Relaxed surfaces of Ta2Ru3La (P4/mmm)

Miller indices refer to the conventional cell with roughly a = 3.2 Å, c = 21.4 Å. A slab's termination, or an adsorbate's site, needn't be the most stable one. Unless it was free, the lattice is the bulk crystal's, which may come from another functional.

A (001) slab with La2Ru2Ta beyond the crystal's formula (La4Ru8Ta5), relaxed in r2SCAN:
17
Lattice="3.1585 0 0 0 3.1585 0 0 0 43.695" pbc="T T F"
La 0 0 7.469
Ru 1.579 1.579 9.642
Ta 0 0 11.077
Ru 1.579 1.579 12.69
Ta 0 0 14.39
Ru 1.579 1.579 15.732
La 0 0 18.134
Ru 1.579 1.579 20.368
Ta 0 0 21.848
Ru 1.579 1.579 23.327
La 0 0 25.561
Ru 1.579 1.579 27.963
Ta 0 0 29.305
Ru 1.579 1.579 31.005
Ta 0 0 32.618
Ru 1.579 1.579 34.053
La 0 0 36.226

A (001) slab with LaRuTa beyond the crystal's formula (La4Ru10Ta7), relaxed in r2SCAN:
21
Lattice="3.1585 0 0 0 3.1585 0 0 0 51.1829" pbc="T T F"
La 0 0 8
Ru 1.579 1.579 10.212
Ta 0 0 11.611
Ru 1.579 1.579 13.289
Ta 0 0 14.857
Ru 1.579 1.579 16.391
Ta 0 0 18.137
Ru 1.579 1.579 19.467
La 0 0 21.887
Ru 1.579 1.579 24.111
Ta 0 0 25.591
Ru 1.579 1.579 27.072
La 0 0 29.296
Ru 1.579 1.579 31.716
Ta 0 0 33.046
Ru 1.579 1.579 34.792
Ta 0 0 36.326
Ru 1.579 1.579 37.894
Ta 0 0 39.572
Ru 1.579 1.579 40.971
La 0 0 43.183

A (001) slab with La3Ru3Ta beyond the crystal's formula (La4Ru6Ta3), relaxed in r2SCAN:
13
Lattice="3.1585 0 0 0 3.1585 0 0 0 37.1139" pbc="T T F"
La 0 0 7.536
Ru 1.579 1.579 9.524
Ta 0 0 11.118
Ru 1.579 1.579 12.519
La 0 0 14.848
Ru 1.579 1.579 17.074
Ta 0 0 18.557
Ru 1.579 1.579 20.04
La 0 0 22.266
Ru 1.579 1.579 24.595
Ta 0 0 25.996
Ru 1.579 1.579 27.59
La 0 0 29.578

A (001) slab with Ru2Ta2 beyond the crystal's formula (La6Ru20Ta14), relaxed in r2SCAN:
40
Lattice="4.4667 0 0 0 4.4667 0 0 0 51.1829" pbc="T T F"
La 0 0 8.173
Ru 2.233 0 10.102
Ru 0 2.233 10.102
Ta 0 0 11.539
Ta 2.233 2.233 11.466
Ru 2.233 0 13.224
Ru 0 2.233 13.224
Ta 0 0 14.781
Ta 2.233 2.233 14.775
Ru 2.233 0 16.326
Ru 0 2.233 16.326
Ta 0 0 18.046
Ta 2.233 2.233 18.075
Ru 2.233 0 19.393
Ru 0 2.233 19.393
La 0 0 21.639
La 2.233 2.233 22.058
Ru 2.233 0 24.105
Ru 0 2.233 24.105
Ta 0 0 25.591
Ta 2.233 2.233 25.591
Ru 2.233 0 27.078
Ru 0 2.233 27.078
La 2.233 2.233 29.125
La 0 0 29.544
Ru 2.233 0 31.79
Ru 0 2.233 31.79
Ta 0 0 33.137
Ta 2.233 2.233 33.108
Ru 2.233 0 34.857
Ru 0 2.233 34.857
Ta 0 0 36.402
Ta 2.233 2.233 36.408
Ru 2.233 0 37.959
Ru 0 2.233 37.959
Ta 0 0 39.644
Ta 2.233 2.233 39.717
Ru 2.233 0 41.08
Ru 0 2.233 41.08
La 0 0 43.01
